Relaxed point defects in SmInO3 (Pnma)

Each is one defect in a periodic cell, named by the atoms that it adds and removes. Nearby atoms may have rearranged, and its site needn't be the most stable one. Unless it was free, the lattice is the bulk crystal's, which may come from another functional.

One O vacancy (In16O47Sm16, charge +2), relaxed in r2SCAN:
79
Lattice="0 0 11.1489 -5.896 -8.1346 5.5745 5.896 -8.1346 5.5745" pbc="T T T"
Sm -0.354 -2.065 2.967
O 1.138 -3.596 3.817
O -1.78 -3.553 4.504
O -0.265 -6.186 4.811
In 5.86 -8.164 5.624
Sm -2.532 -6.195 5.617
Sm 3.255 -6.135 5.612
In 0.032 -4.122 5.567
O 0.341 -2.046 6.244
O 1.823 -7.655 6.609
O -4.072 -7.644 6.619
O 1.858 -4.64 6.66
O -1.084 -4.802 7.215
O -1.108 -7.707 7.336
O 4.695 -7.504 7.282
O -2.612 -10.208 7.666
O 3.316 -10.129 7.793
Sm 0.42 -6.222 8.22
In -2.754 -4.127 8.229
In -2.951 -8.126 8.37
In 2.984 -8.074 8.398
Sm -0.338 -1.928 8.432
Sm -0.391 -10.102 8.532
O -3.342 -6.018 9.071
O 2.625 -6.047 9.139
O 1.128 -11.644 9.383
O -4.755 -8.671 9.413
O 1.131 -8.583 9.388
O 1.211 -3.347 9.472
O -1.82 -3.475 9.999
O -1.832 -11.723 10.12
O -1.847 -8.657 10.125
O 4.078 -8.585 10.159
O -0.368 -6.08 10.388
O -0.361 -14.222 10.555
Sm -3.34 -10.217 10.99
Sm 2.591 -10.168 10.956
In -5.86 -8.085 11.144
In -0.013 -8.092 11.132
In 0.018 -4.05 11.095
In 0.015 -12.193 11.159
Sm -2.604 -6.026 11.21
Sm 3.318 -6.213 11.324
O 0.35 -10.149 11.759
O 0.293 -2.036 11.919
O 1.819 -12.791 12.24
O -4.136 -7.425 12.228
O 1.802 -4.66 12.182
O 1.759 -7.619 12.259
O -1.198 -4.637 12.799
O 4.754 -7.706 12.913
O -1.055 -7.733 12.991
O -0.93 -12.456 13.106
O 3.299 -10.246 13.135
O -2.726 -10.112 13.183
Sm 0.362 -14.254 13.756
Sm 0.364 -6.052 13.764
Sm -0.528 -10.077 13.86
In -2.99 -8.078 13.901
In 2.952 -4.101 13.918
In -2.932 -12.185 13.991
In 2.872 -8.264 13.955
O 2.579 -6.194 14.622
O -3.328 -6.045 14.614
O -4.841 -8.51 14.954
O 1.201 -9.116 15.083
O -1.676 -11.433 15.637
O 4.086 -8.667 15.669
O -1.915 -8.527 15.716
O -0.315 -14.135 15.953
Sm -3.331 -10.087 16.648
In 0.007 -8.23 16.686
In -0.106 -12.182 16.848
Sm 2.667 -10.16 16.787
O 1.918 -12.465 17.487
O 0.348 -10.209 17.522
O -1.191 -12.91 18.467
Sm 0.287 -14.354 19.536
In 2.916 -12.201 19.483

One O vacancy (In16O47Sm16, charge +1, atomic moments summing to 0.5 μB), loosely relaxed in r2SCAN:
79
Lattice="0 0 11.1489 -5.896 -8.1346 5.5745 5.896 -8.1346 5.5745" pbc="T T T"
Sm -0.371 -2.037 2.921
O 1.132 -3.539 3.827
O -1.819 -3.518 4.546
O -0.331 -6.123 4.823
In 0.002 -4.078 5.577
Sm -2.556 -6.121 5.673
Sm 3.317 -6.083 5.665
O 0.345 -2.034 6.295
O -4.073 -7.595 6.615
O 1.825 -7.585 6.616
O 1.83 -4.607 6.617
O -1.127 -7.608 7.298
O 4.746 -7.597 7.301
O -1.132 -4.659 7.301
O -2.598 -10.178 7.618
O 3.295 -10.154 7.696
Sm 0.382 -6.134 8.24
In -2.904 -4.087 8.348
In 2.943 -12.2 8.376
In -2.94 -8.135 8.354
In 2.953 -8.111 8.377
In 2.935 -4.074 8.37
Sm -0.378 -10.163 8.474
Sm -0.368 -2.004 8.461
O -3.315 -6.077 9.106
O 2.612 -6.084 9.107
O 1.128 -11.649 9.412
O -4.758 -8.671 9.405
O 1.125 -8.656 9.397
O 1.135 -3.484 9.409
O -1.825 -11.682 10.103
O -1.813 -8.689 10.09
O 4.082 -8.663 10.117
O -1.85 -3.524 10.104
O -0.337 -14.231 10.444
O -0.35 -6.095 10.412
Sm -3.33 -10.18 11.014
Sm 2.567 -10.153 11.033
In -5.888 -8.122 11.15
In -0.004 -8.123 11.141
In 0.009 -4.064 11.137
In -0.006 -0.01 11.15
In 0.005 -12.201 11.153
Sm -2.574 -6.085 11.262
Sm 3.335 -6.127 11.282
O 0.318 -10.164 11.865
O 0.328 -2.033 11.886
O 1.802 -12.763 12.241
O 1.806 -7.602 12.213
O -4.1 -7.545 12.206
O 1.825 -4.625 12.177
O -1.117 -7.619 12.911
O 4.754 -7.598 12.894
O -1.141 -4.603 12.875
O -1.074 -12.669 12.965
O 3.274 -10.196 13.208
O -2.64 -10.144 13.198
Sm 0.369 -14.3 13.784
Sm 0.373 -6.072 13.801
In -2.968 -8.107 13.928
Sm -0.485 -10.138 13.982
In 2.922 -8.165 13.954
O -3.304 -6.081 14.656
O 2.596 -6.122 14.665
O 1.157 -8.859 15.007
O -4.772 -8.656 14.98
O -1.769 -11.591 15.635
O -1.823 -8.655 15.662
O 4.094 -8.7 15.665
O -0.331 -14.212 15.964
Sm -3.326 -10.148 16.599
In 0.009 -12.185 16.697
Sm 2.638 -10.15 16.714
In 0.018 -8.157 16.696
O 0.373 -10.177 17.452
O 1.853 -12.671 17.713
O -1.127 -12.763 18.428
Sm 0.353 -14.233 19.413
In -2.942 -12.207 19.489

One Sm vacancy (In16O48Sm15, charge -3), loosely relaxed in r2SCAN:
79
Lattice="0 0 11.1489 -5.896 -8.1346 5.5745 5.896 -8.1346 5.5745" pbc="T T T"
Sm -0.392 -2.056 2.914
O 1.104 -3.617 3.808
O -1.749 -3.472 4.453
O -0.389 -6.102 4.851
In -0.007 -8.145 5.587
In -0.006 -4.058 5.588
Sm -2.572 -6.1 5.714
Sm 3.394 -6.103 5.795
O 0.347 -2.032 6.313
O -3.88 -7.828 6.395
O 1.755 -7.563 6.664
O 1.757 -4.644 6.661
O 4.602 -7.657 7.155
O -1.146 -7.602 7.32
O -1.145 -4.601 7.321
O -2.636 -10.158 7.647
O 3.264 -10.201 7.642
Sm 0.353 -6.102 8.239
In -2.936 -12.205 8.37
In -3.064 -8.079 8.356
In 2.965 -8.131 8.37
Sm -0.414 -10.163 8.484
Sm -0.416 -2.036 8.484
O -3.148 -6.102 9.082
O 2.571 -6.101 9.111
O 1.117 -11.645 9.4
O 1.154 -8.704 9.432
O 1.147 -3.503 9.426
O -4.674 -8.881 9.497
O -1.772 -11.593 10.052
O -1.812 -8.656 10.091
O 4.102 -8.716 10.087
O -1.816 -3.545 10.093
O -0.317 -14.237 10.342
O -0.295 -6.101 10.437
Sm -3.293 -10.178 11.031
Sm 2.556 -10.233 11.049
In -5.867 -8.112 11.09
In 0.028 -16.211 11.191
In 0.027 -12.262 11.189
In 0.011 -8.138 11.155
Sm -2.555 -6.102 11.23
Sm 3.354 -6.097 11.243
In 0.009 -4.063 11.153
O 0.323 -10.158 11.891
O 0.323 -2.043 11.89
O 2.017 -12.508 11.967
O -4.063 -7.576 12.198
O 1.817 -7.565 12.218
O 1.82 -4.627 12.211
O -1.293 -12.684 12.729
O 4.777 -7.664 12.914
O -1.136 -7.565 12.881
O -1.131 -4.633 12.883
O 3.259 -10.181 13.22
O -2.629 -10.138 13.214
Sm 0.414 -6.101 13.844
In 2.832 -12.26 13.93
In -2.933 -12.205 13.943
In -2.964 -8.123 13.942
In 2.96 -8.132 13.945
Sm -0.39 -10.149 14.062
O -3.301 -6.101 14.686
O 2.644 -6.1 14.696
O -4.775 -8.696 14.978
O 1.105 -8.586 14.957
O 1.22 -11.458 15.071
O -1.748 -8.734 15.6
O 4.122 -8.743 15.628
O -1.797 -11.629 15.663
O -0.358 -14.238 16.283
Sm 2.599 -10.16 16.61
Sm -3.339 -10.112 16.624
In 0.029 -12.229 16.664
O 0.343 -10.172 17.461
O 1.836 -12.76 17.77
O -1.121 -12.677 18.485
Sm 0.362 -14.235 19.298
In 2.933 -12.215 19.515

One Sm vacancy (In16O48Sm15, charge -2, atomic moments summing to 0.9 μB), loosely relaxed in r2SCAN:
79
Lattice="0 0 11.1489 -5.896 -8.1346 5.5745 5.896 -8.1346 5.5745" pbc="T T T"
Sm -0.367 -2.124 2.947
O 1.125 -3.648 3.842
O -1.762 -3.503 4.471
O -0.349 -6.101 4.857
In -0.009 -8.134 5.617
Sm 3.282 -6.097 5.622
In -0.009 -4.066 5.618
Sm -2.559 -6.102 5.683
O 0.347 -2.04 6.315
O -3.886 -7.808 6.399
O 1.778 -7.56 6.67
O 1.78 -4.641 6.67
O 4.6 -7.395 7.144
O -1.145 -7.593 7.336
O -1.142 -4.605 7.339
O 3.312 -10.135 7.632
O -2.639 -10.148 7.654
Sm 0.339 -6.101 8.281
In -2.937 -12.174 8.35
In 2.932 -12.192 8.357
In -3.065 -8.071 8.36
In 2.961 -8.093 8.392
In 2.959 -4.11 8.394
Sm -0.411 -10.167 8.476
Sm -0.413 -2.036 8.479
O -3.155 -6.102 9.107
O 2.558 -6.102 9.175
O 1.13 -11.63 9.398
O 1.148 -8.709 9.429
O 1.14 -3.5 9.427
O -4.681 -8.891 9.485
O -1.816 -11.691 10.13
O -1.803 -8.697 10.077
O 4.126 -8.74 10.05
O -1.809 -3.514 10.084
O -0.328 -14.238 10.291
O -0.31 -6.103 10.475
Sm -3.305 -10.185 11.037
Sm 2.549 -10.235 11.044
In -5.87 -8.122 11.08
In 0.045 -16.169 11.167
In 0.047 -12.306 11.168
In -0.004 -8.167 11.151
Sm -2.561 -6.101 11.24
In -0.005 -4.038 11.153
Sm 3.339 -6.099 11.307
O 0.294 -10.22 11.899
O 0.293 -1.984 11.901
O 2.013 -12.529 11.97
O -4.047 -7.608 12.181
O 1.811 -7.621 12.193
O 1.819 -4.573 12.186
O -1.29 -12.94 12.725
O 4.785 -7.694 12.919
O -1.121 -7.609 12.9
O -1.115 -4.591 12.907
O -2.582 -10.206 13.208
O 3.256 -10.191 13.227
Sm 0.399 -6.104 13.833
In 2.831 -12.268 13.933
In 2.958 -8.163 13.924
In -2.966 -8.146 13.932
Sm -0.367 -10.08 14.094
O 2.647 -6.1 14.546
O -3.295 -6.101 14.649
O -4.763 -8.712 14.974
O 1.122 -8.551 14.988
O 1.214 -11.447 15.058
O -1.774 -11.602 15.631
O -1.76 -8.701 15.617
O 4.086 -8.66 15.695
O -0.363 -14.236 16.339
Sm 2.589 -10.155 16.611
Sm -3.347 -10.107 16.62
In 0.027 -12.216 16.654
O 0.346 -10.16 17.462
O 1.852 -12.726 17.754
O -1.106 -12.638 18.496
Sm 0.369 -14.235 19.254

One In vacancy (In15O48Sm16, charge -3), loosely relaxed in r2SCAN:
79
Lattice="0 0 11.1489 -5.896 -8.1346 5.5745 5.896 -8.1346 5.5745" pbc="T T T"
Sm -0.357 -1.948 2.699
O 1.141 -3.444 3.855
O -1.807 -3.508 4.528
O -0.339 -6.079 4.893
Sm -2.602 -6.109 5.634
In 0.008 -4.017 5.608
In 0.001 -0.001 5.573
Sm 3.51 -6.41 5.701
O 0.342 -2.022 6.408
O -3.901 -7.657 6.625
O 1.822 -4.729 6.633
O 1.806 -7.696 6.675
O -1.212 -4.747 7.246
O -0.995 -7.749 7.411
O 4.71 -7.754 7.455
O -2.635 -10.181 7.598
O 3.252 -10.189 7.694
Sm 0.405 -6.104 8.156
Sm -0.384 -10.161 8.427
In -2.888 -8.122 8.382
In -2.946 -4.069 8.36
In 2.927 -8.132 8.469
Sm -0.405 -1.815 8.687
O -3.296 -6.092 9.095
O 2.544 -6.081 9.167
O 1.14 -11.638 9.43
O -4.787 -8.655 9.363
O 1.156 -3.405 9.389
O 1.148 -8.757 9.475
O -1.77 -11.5 10.021
O -1.797 -8.672 10.102
O -1.792 -3.511 10.099
O 3.98 -8.583 10.28
O -0.339 -6.111 10.338
O -0.311 -14.106 10.492
Sm 2.561 -10.209 11.048
Sm -3.366 -10.126 11
In 0.001 -8.136 11.148
In 0.069 -4.137 11.109
In -0.067 -12.135 11.185
Sm -2.558 -6.066 11.247
Sm 3.369 -6.145 11.295
O 0.314 -2.166 11.802
O 0.342 -10.162 11.957
O -3.979 -7.69 12.016
O 1.796 -12.76 12.194
O 1.797 -7.596 12.196
O 1.775 -4.768 12.273
O -1.143 -7.517 12.823
O -1.154 -12.868 12.905
O 4.79 -7.615 12.931
O -1.137 -4.636 12.862
O -2.541 -10.191 13.128
O 3.298 -10.179 13.2
Sm 0.407 -14.456 13.607
In -2.924 -8.141 13.826
In -2.946 -12.203 13.934
In 2.891 -8.149 13.913
Sm 0.388 -6.11 13.867
In -2.946 -4.069 13.933
Sm -0.402 -10.165 14.14
O -3.249 -6.083 14.598
O 2.638 -6.089 14.698
O -4.707 -8.519 14.841
O 1.001 -8.525 14.888
O 1.215 -11.525 15.048
O -1.802 -8.574 15.621
O -1.818 -11.541 15.661
O 3.905 -8.615 15.67
O -0.34 -14.25 15.886
Sm -3.507 -9.86 16.594
In -0.005 -12.254 16.686
Sm 2.605 -10.163 16.658
In 0.002 -8.136 16.723
O 0.343 -10.193 17.402
O 1.81 -12.765 17.765
O -1.138 -12.827 18.438
In -2.946 -12.203 19.509
Sm 0.359 -14.322 19.596

One In vacancy (In15O48Sm16, charge -2, atomic moments summing to 0.9 μB), loosely relaxed in r2SCAN:
79
Lattice="0 0 11.1489 -5.896 -8.1346 5.5745 5.896 -8.1346 5.5745" pbc="T T T"
Sm -0.353 -1.979 2.717
O 1.142 -3.45 3.865
O -1.805 -3.505 4.524
O -0.339 -6.083 4.9
Sm -2.609 -6.104 5.624
In 0.004 -4.021 5.615
In 0.001 -0.002 5.573
Sm 3.498 -6.381 5.678
O 0.34 -2.02 6.415
O -3.898 -7.67 6.623
O 1.82 -4.728 6.638
O 1.815 -7.695 6.672
O -1.218 -4.755 7.244
O -0.995 -7.763 7.414
O 4.72 -7.783 7.416
O -2.634 -10.185 7.607
O 3.247 -10.188 7.706
Sm 0.396 -6.114 8.157
Sm -0.385 -10.165 8.423
In -2.886 -8.13 8.388
In -2.946 -4.069 8.359
In 2.95 -4.069 8.36
In 2.921 -8.143 8.46
Sm -0.42 -1.82 8.694
O -3.298 -6.097 9.095
O 2.553 -6.089 9.15
O 1.138 -11.647 9.433
O -4.79 -8.653 9.365
O 1.168 -3.39 9.403
O 1.149 -8.76 9.477
O -1.765 -11.514 10.024
O -1.795 -8.68 10.106
O -1.782 -3.5 10.088
O 3.986 -8.576 10.257
O -0.341 -6.108 10.34
O -0.303 -14.118 10.484
Sm 2.562 -10.207 11.042
Sm -3.363 -10.133 11.003
In 0.002 -8.136 11.148
In 0.064 -4.129 11.108
In -0.06 -12.143 11.186
Sm -2.559 -6.068 11.252
Sm 3.364 -6.138 11.292
O 0.306 -2.154 11.809
O 0.344 -10.164 11.955
O -3.985 -7.697 12.039
O 1.786 -12.771 12.204
O 1.795 -7.587 12.193
O 1.77 -4.755 12.27
O -1.145 -7.515 12.821
O -1.165 -12.883 12.89
O 4.792 -7.618 12.93
O -1.136 -4.627 12.859
O -2.55 -10.182 13.145
O 3.301 -10.174 13.199
Sm 0.424 -14.452 13.602
In -2.919 -8.129 13.836
In 2.889 -8.141 13.907
Sm 0.39 -6.105 13.87
In -2.946 -4.069 13.933
Sm -0.393 -10.156 14.138
O -3.244 -6.084 14.587
O 2.638 -6.085 14.689
O -4.717 -8.489 14.882
O 1 -8.511 14.885
O 1.222 -11.516 15.049
O -1.813 -8.576 15.625
O -1.817 -11.542 15.656
O 3.902 -8.602 15.671
O -0.338 -14.252 15.881
Sm -3.496 -9.892 16.619
In 0 -12.25 16.677
Sm 2.612 -10.168 16.668
In 0.002 -8.135 16.723
O 0.342 -10.189 17.394
O 1.808 -12.767 17.769
O -1.138 -12.82 18.428
In -2.946 -12.203 19.509
Sm 0.357 -14.292 19.575

One interstitial O atom (In16O49Sm16, charge -2), loosely relaxed in r2SCAN:
81
Lattice="0 0 11.1489 -5.896 -8.1346 5.5745 5.896 -8.1346 5.5745" pbc="T T T"
Sm -0.24 -1.874 2.719
In 2.917 -4.087 2.806
In -2.864 -3.97 2.767
O 1.166 -3.43 3.869
O -1.533 -3.024 4.077
O -0.417 -6.032 4.852
In -0.01 -8.076 5.593
Sm -2.763 -6.286 5.589
In -0.241 -3.994 5.612
Sm 3.304 -5.994 5.704
O -2.403 -4.138 6.029
O 0.288 -1.966 6.364
O 1.842 -4.446 6.523
O -4.082 -7.929 6.593
O 1.773 -7.454 6.639
O 4.79 -7.672 7.324
O -1.229 -7.444 7.25
O 3.293 -10.099 7.471
O -2.644 -10.187 7.676
O -0.672 -4.321 7.81
In -2.9 -4.171 8.174
In 2.918 -8.175 8.321
Sm 0.412 -6.137 8.255
In -2.916 -8.14 8.4
Sm -0.389 -10.304 8.52
Sm -0.374 -2.126 8.571
O -3.262 -6.137 9.102
O 2.629 -6.089 9.062
O 1.111 -8.72 9.357
O -4.804 -8.545 9.442
O 1.199 -11.716 9.465
O 1.317 -3.437 9.564
O -1.77 -8.838 10.068
O -1.801 -11.754 10.154
O 3.968 -8.406 10.21
O -1.898 -3.675 10.16
O -0.367 -14.265 10.332
O -0.312 -6.174 10.42
Sm -3.392 -10.293 11.024
Sm 2.716 -10.195 11.063
In 0.007 -8.213 11.132
In 0.023 -4.136 11.112
In 0.042 -12.28 11.22
In 5.869 -8.129 11.224
Sm 3.283 -6.178 11.24
Sm -2.565 -5.992 11.255
O 0.276 -2.087 11.679
O 0.436 -10.254 11.894
O 1.766 -7.601 12.245
O -4.104 -7.484 12.187
O 1.786 -4.687 12.252
O 1.434 -13.262 12.431
O -1.14 -4.704 12.817
O -1.228 -12.84 12.889
O -1.099 -7.668 12.881
O 4.706 -7.456 12.902
O -2.581 -10.158 13.163
O 3.277 -10.135 13.306
Sm 0.347 -6.132 13.835
In -2.954 -12.171 13.93
In -2.954 -8.141 13.856
Sm 0.282 -14.341 13.983
Sm -0.36 -10.134 14.05
In 2.96 -8.111 13.963
O -3.24 -6.053 14.538
O 2.566 -6.097 14.695
O -4.728 -8.632 14.944
O 1.152 -11.645 14.958
O 1.117 -8.643 15.01
O -1.747 -11.544 15.623
O -1.821 -8.608 15.641
O 4.092 -8.748 15.656
O -0.345 -14.154 16.178
Sm 2.541 -10.24 16.496
Sm -3.326 -10.094 16.615
In -0.025 -12.116 16.727
In 5.859 -8.108 16.658
O 0.315 -10.09 17.479
O 1.82 -12.629 17.766
O -1.068 -12.565 18.564
Sm 0.415 -14.148 19.336

One interstitial O atom (In16O49Sm16, charge -1, atomic moments summing to 0.9 μB), relaxed in r2SCAN:
81
Lattice="0 0 11.1489 -5.896 -8.1346 5.5745 5.896 -8.1346 5.5745" pbc="T T T"
In -2.885 -3.988 2.837
Sm -0.264 -1.906 2.76
O 1.167 -3.448 3.865
O -1.552 -3.059 4.231
O -0.426 -6.017 4.868
In 0.012 -8.081 5.6
Sm -2.724 -6.365 5.577
In -0.149 -4 5.592
Sm 3.333 -5.99 5.698
O -2.698 -4.11 5.765
O 0.33 -1.972 6.36
O -4.087 -7.904 6.61
O 1.78 -7.443 6.644
O 1.843 -4.468 6.557
O 4.792 -7.671 7.316
O -1.196 -7.478 7.276
O 3.305 -10.113 7.561
O -0.839 -4.351 7.627
O -2.644 -10.193 7.662
Sm 0.403 -6.085 8.247
In -2.931 -4.134 8.243
In 2.925 -8.139 8.319
In -2.912 -8.143 8.41
Sm -0.393 -10.274 8.493
Sm -0.381 -2.131 8.538
O -3.264 -6.138 9.126
O 2.622 -6.076 9.069
O 1.135 -11.71 9.411
O 1.125 -8.71 9.38
O -4.796 -8.57 9.434
O 1.255 -3.491 9.51
O -1.768 -8.847 10.065
O -1.812 -11.785 10.159
O 4.007 -8.387 10.179
O -1.869 -3.659 10.151
O -0.324 -14.272 10.369
O -0.328 -6.153 10.412
Sm -3.356 -10.29 11.025
Sm 2.633 -10.037 11.048
In -0.023 -8.182 11.129
In 0.026 -4.132 11.141
In 0.073 -12.265 11.203
Sm 3.307 -6.177 11.246
Sm -2.571 -5.979 11.285
O 0.296 -2.096 11.732
O 0.4 -10.238 11.892
O 1.799 -7.659 12.205
O -4.109 -7.47 12.198
O 1.779 -4.721 12.258
O 1.556 -13.191 12.436
O -1.171 -12.835 12.891
O -1.116 -7.628 12.873
O 4.716 -7.481 12.902
O -1.134 -4.66 12.873
O -2.57 -10.162 13.171
O 3.268 -10.157 13.265
Sm 0.355 -6.131 13.843
In -2.924 -12.179 13.938
In -2.963 -8.153 13.852
In 2.925 -4.09 13.945
Sm 0.317 -14.35 13.961
In 2.961 -8.124 13.969
Sm -0.35 -10.132 14.056
O -3.252 -6.071 14.548
O 2.579 -6.108 14.693
O 1.168 -11.621 14.98
O -4.724 -8.675 14.96
O 1.113 -8.625 15.004
O -1.746 -11.535 15.625
O 4.099 -8.775 15.65
O -1.835 -8.584 15.664
O -0.328 -14.158 16.132
Sm 2.564 -10.249 16.562
Sm -3.334 -10.111 16.608
In -0.015 -12.127 16.723
In 5.859 -8.137 16.664
In -0.003 -16.262 16.793
O 0.331 -10.093 17.467
O 1.838 -12.604 17.773
O -1.089 -12.599 18.526
Sm 0.405 -14.147 19.35

One interstitial Sm atom (In16O48Sm17, charge +3), loosely relaxed in r2SCAN:
81
Lattice="0 0 11.1489 -5.896 -8.1346 5.5745 5.896 -8.1346 5.5745" pbc="T T T"
Sm -0.256 -1.929 2.813
In 2.904 -4.017 2.86
O 1.268 -3.174 4.123
O -1.34 -3.818 4.173
O -0.471 -6.456 4.544
In 0.703 -4.912 5.022
In -5.794 -8.017 5.683
Sm -2.541 -6.067 5.677
Sm 3.452 -6.305 5.819
Sm -1.055 -2.798 6.049
O 1.819 -7.73 6.644
O -4.158 -7.303 6.745
O 1.813 -4.864 6.705
O 0.624 -1.7 6.761
O -1.093 -4.745 7.123
O -1.161 -7.634 7.221
O 4.784 -7.666 7.428
O -2.769 -10.125 7.631
O 3.355 -10.168 7.751
Sm 0.355 -6.204 8.213
In -2.987 -8.075 8.324
Sm -0.501 -10.198 8.412
In 2.928 -4.128 8.365
In 2.971 -8.183 8.473
Sm -0.32 -1.844 8.903
O -3.249 -6.014 9.029
O 2.614 -6.187 9.139
O 1.115 -11.613 9.374
O 1.061 -8.689 9.383
O 1.158 -3.514 9.449
O -4.824 -8.481 9.46
O -1.853 -8.638 9.993
O -1.829 -3.394 10.023
O -1.792 -11.577 10.09
O 4.158 -8.996 10.256
O -0.327 -14.22 10.407
O -0.349 -6.084 10.389
Sm 2.109 -10.081 10.961
In -0.135 -8.09 11.047
In -0.041 -12.242 11.138
Sm -3.225 -10.046 11.125
In -0.036 -4.081 11.097
Sm -2.649 -6.042 11.227
Sm 3.283 -5.99 11.322
O 0.274 -2.003 11.736
O 0.095 -10.127 11.842
O 2.077 -12.326 11.916
O 1.722 -7.619 12.185
O -4.135 -7.372 12.326
O 1.708 -4.605 12.327
O -1.298 -7.646 12.748
O -1.25 -4.718 12.678
O -1.154 -12.853 12.851
O 4.626 -7.387 12.958
O 3.393 -10.114 13.134
O -2.621 -10.24 13.29
Sm 0.242 -6.223 13.497
In 2.914 -12.153 13.926
In -2.908 -4.074 13.925
Sm 0.35 -14.224 14.011
In -2.971 -8.114 13.973
In 2.901 -8.106 13.974
Sm -0.426 -10.244 14.06
O -3.305 -6.056 14.687
O 0.971 -11.891 14.813
O 2.286 -5.958 14.9
O 1.241 -8.903 15.003
O -4.612 -8.634 15.196
O -1.759 -8.879 15.586
O -1.9 -11.854 15.747
O 4.084 -8.528 15.768
O -0.399 -14.229 16.133
Sm -3.297 -10.254 16.575
In -0.01 -12.185 16.723
In -0.006 -8.272 16.675
Sm 2.598 -10.127 16.753
In 0.022 -16.153 16.863
O 0.334 -10.219 17.431
O 1.836 -12.6 17.718
O -1.168 -12.593 18.525
Sm 0.382 -14.086 19.393

One interstitial Sm atom (In16O48Sm17, charge +2, atomic moments summing to 0.8 μB), loosely relaxed in r2SCAN:
81
Lattice="0 0 11.1489 -5.896 -8.1346 5.5745 5.896 -8.1346 5.5745" pbc="T T T"
In 2.905 -4.008 2.82
Sm -0.367 -1.926 2.834
O 1.209 -3.193 3.957
O -1.819 -3.526 4.267
O -0.53 -6.423 4.495
In 0.831 -4.958 5.037
Sm -2.574 -6.041 5.646
In -5.787 -8.04 5.68
Sm 3.499 -6.305 5.821
Sm -0.958 -2.987 6.102
O 1.819 -7.714 6.6
O -4.118 -7.349 6.724
O 0.619 -1.684 6.743
O 1.917 -4.897 6.788
O -1.146 -7.625 7.246
O 4.801 -7.651 7.419
O -1.222 -4.773 7.358
O -2.709 -10.118 7.612
O 3.284 -10.131 7.644
Sm 0.362 -6.175 8.239
In -2.977 -8.075 8.339
Sm -0.486 -10.18 8.41
In 2.953 -8.163 8.437
In 2.963 -4.113 8.393
Sm -0.325 -1.864 8.905
O -3.301 -6.044 9.098
O 2.619 -6.188 9.16
O 1.059 -11.636 9.351
O 1.087 -8.711 9.381
O -4.82 -8.527 9.449
O 1.156 -3.517 9.453
O -1.84 -8.646 10.012
O -1.835 -11.607 10.11
O -1.824 -3.412 10.097
O 4.146 -8.882 10.233
O -0.296 -14.222 10.428
O -0.327 -6.095 10.433
Sm 2.238 -10.156 10.885
In -0.044 -12.216 11.147
Sm -3.272 -10.053 11.079
In -0.09 -8.13 11.061
In -0.018 -4.072 11.138
Sm -2.612 -6.055 11.251
Sm 3.296 -6.05 11.314
O 0.184 -10.14 11.839
O 0.308 -1.998 11.778
O 2.006 -12.398 11.983
O 1.761 -7.637 12.182
O -4.121 -7.392 12.289
O 1.743 -4.644 12.292
O -1.267 -7.654 12.752
O -1.197 -4.671 12.784
O -1.1 -12.822 12.893
O 4.651 -7.405 12.952
O -2.61 -10.224 13.241
O 3.451 -10.147 13.152
Sm 0.282 -6.25 13.506
In -2.972 -8.127 13.944
In 2.927 -8.141 13.945
Sm 0.364 -14.229 13.996
In 2.909 -12.172 13.97
Sm -0.418 -10.223 14.037
O -3.315 -6.065 14.653
O 1.036 -11.775 14.899
O 2.345 -5.981 14.893
O 1.197 -8.813 14.958
O -4.638 -8.616 15.16
O -1.783 -8.856 15.582
O -1.868 -11.785 15.726
O 4.088 -8.54 15.758
O -0.394 -14.217 16.1
Sm -3.293 -10.227 16.58
In -0.029 -12.182 16.729
Sm 2.541 -10.11 16.668
In -0.035 -8.225 16.667
In 0.012 -16.164 16.838
O 0.302 -10.193 17.422
O 1.801 -12.652 17.697
O -1.172 -12.626 18.514
Sm 0.379 -14.112 19.399
In 2.908 -12.195 19.417

One interstitial In atom (In17O48Sm16, charge +3), loosely relaxed in r2SCAN:
81
Lattice="0 0 11.1489 -5.896 -8.1346 5.5745 5.896 -8.1346 5.5745" pbc="T T T"
In 2.909 -4.048 2.847
Sm -0.283 -1.909 2.843
O 1.257 -3.213 4.021
O -1.508 -3.746 4.376
O -0.472 -6.399 4.553
In 0.578 -4.789 5.112
In -5.804 -8.046 5.662
Sm -2.557 -6.007 5.679
Sm 3.416 -6.31 5.787
In -1.104 -2.702 6.057
O 1.83 -7.758 6.623
O -4.14 -7.338 6.717
O 1.824 -4.865 6.707
O 0.546 -1.757 6.673
O -1.056 -4.585 7.089
O -1.157 -7.521 7.205
O 4.797 -7.691 7.44
O -2.717 -10.128 7.618
O 3.334 -10.174 7.752
Sm 0.346 -6.122 8.246
In -2.961 -8.076 8.306
Sm -0.481 -10.222 8.417
In 2.939 -4.12 8.359
In 2.952 -8.181 8.458
Sm -0.314 -1.908 8.855
O -3.216 -6.018 9.03
O 2.593 -6.194 9.129
O 1.102 -11.657 9.382
O 1.077 -8.716 9.389
O 1.147 -3.562 9.444
O -4.787 -8.502 9.46
O -1.828 -8.655 9.977
O -1.826 -3.42 10.044
O -1.809 -11.588 10.089
O 4.174 -9.008 10.289
O -0.343 -14.241 10.41
O -0.35 -6.073 10.425
Sm 2.125 -10.144 10.939
Sm -3.246 -10.051 11.072
In -0.117 -8.102 11.055
In -0.027 -4.067 11.148
In -0.078 -12.25 11.152
Sm -2.63 -6.034 11.246
Sm 3.29 -6.009 11.297
O 0.106 -10.139 11.844
O 0.303 -2.01 11.772
O 1.956 -12.404 11.998
O 1.752 -7.638 12.173
O -4.131 -7.403 12.313
O 1.742 -4.628 12.3
O -1.278 -7.634 12.758
O -1.198 -4.679 12.792
O -1.177 -12.872 12.859
O 4.641 -7.392 12.939
O 3.415 -10.153 13.073
O -2.646 -10.231 13.254
Sm 0.303 -6.248 13.529
In 2.924 -12.151 13.923
In -2.922 -4.07 13.932
Sm 0.378 -14.21 13.961
In -2.959 -8.114 13.969
In 2.926 -8.099 13.961
Sm -0.431 -10.235 14.058
O -3.3 -6.056 14.681
O 0.995 -11.861 14.833
O 2.31 -5.978 14.888
O 1.237 -8.874 14.974
O -4.633 -8.658 15.152
O -1.752 -8.863 15.584
O -1.889 -11.83 15.73
O 4.089 -8.579 15.737
O -0.391 -14.226 16.083
Sm -3.291 -10.243 16.58
In -0.008 -12.191 16.717
Sm 2.579 -10.134 16.743
In -0.009 -8.231 16.674
In 0.023 -16.148 16.835
O 0.312 -10.201 17.416
O 1.851 -12.593 17.709
O -1.146 -12.602 18.521
Sm 0.38 -14.102 19.407
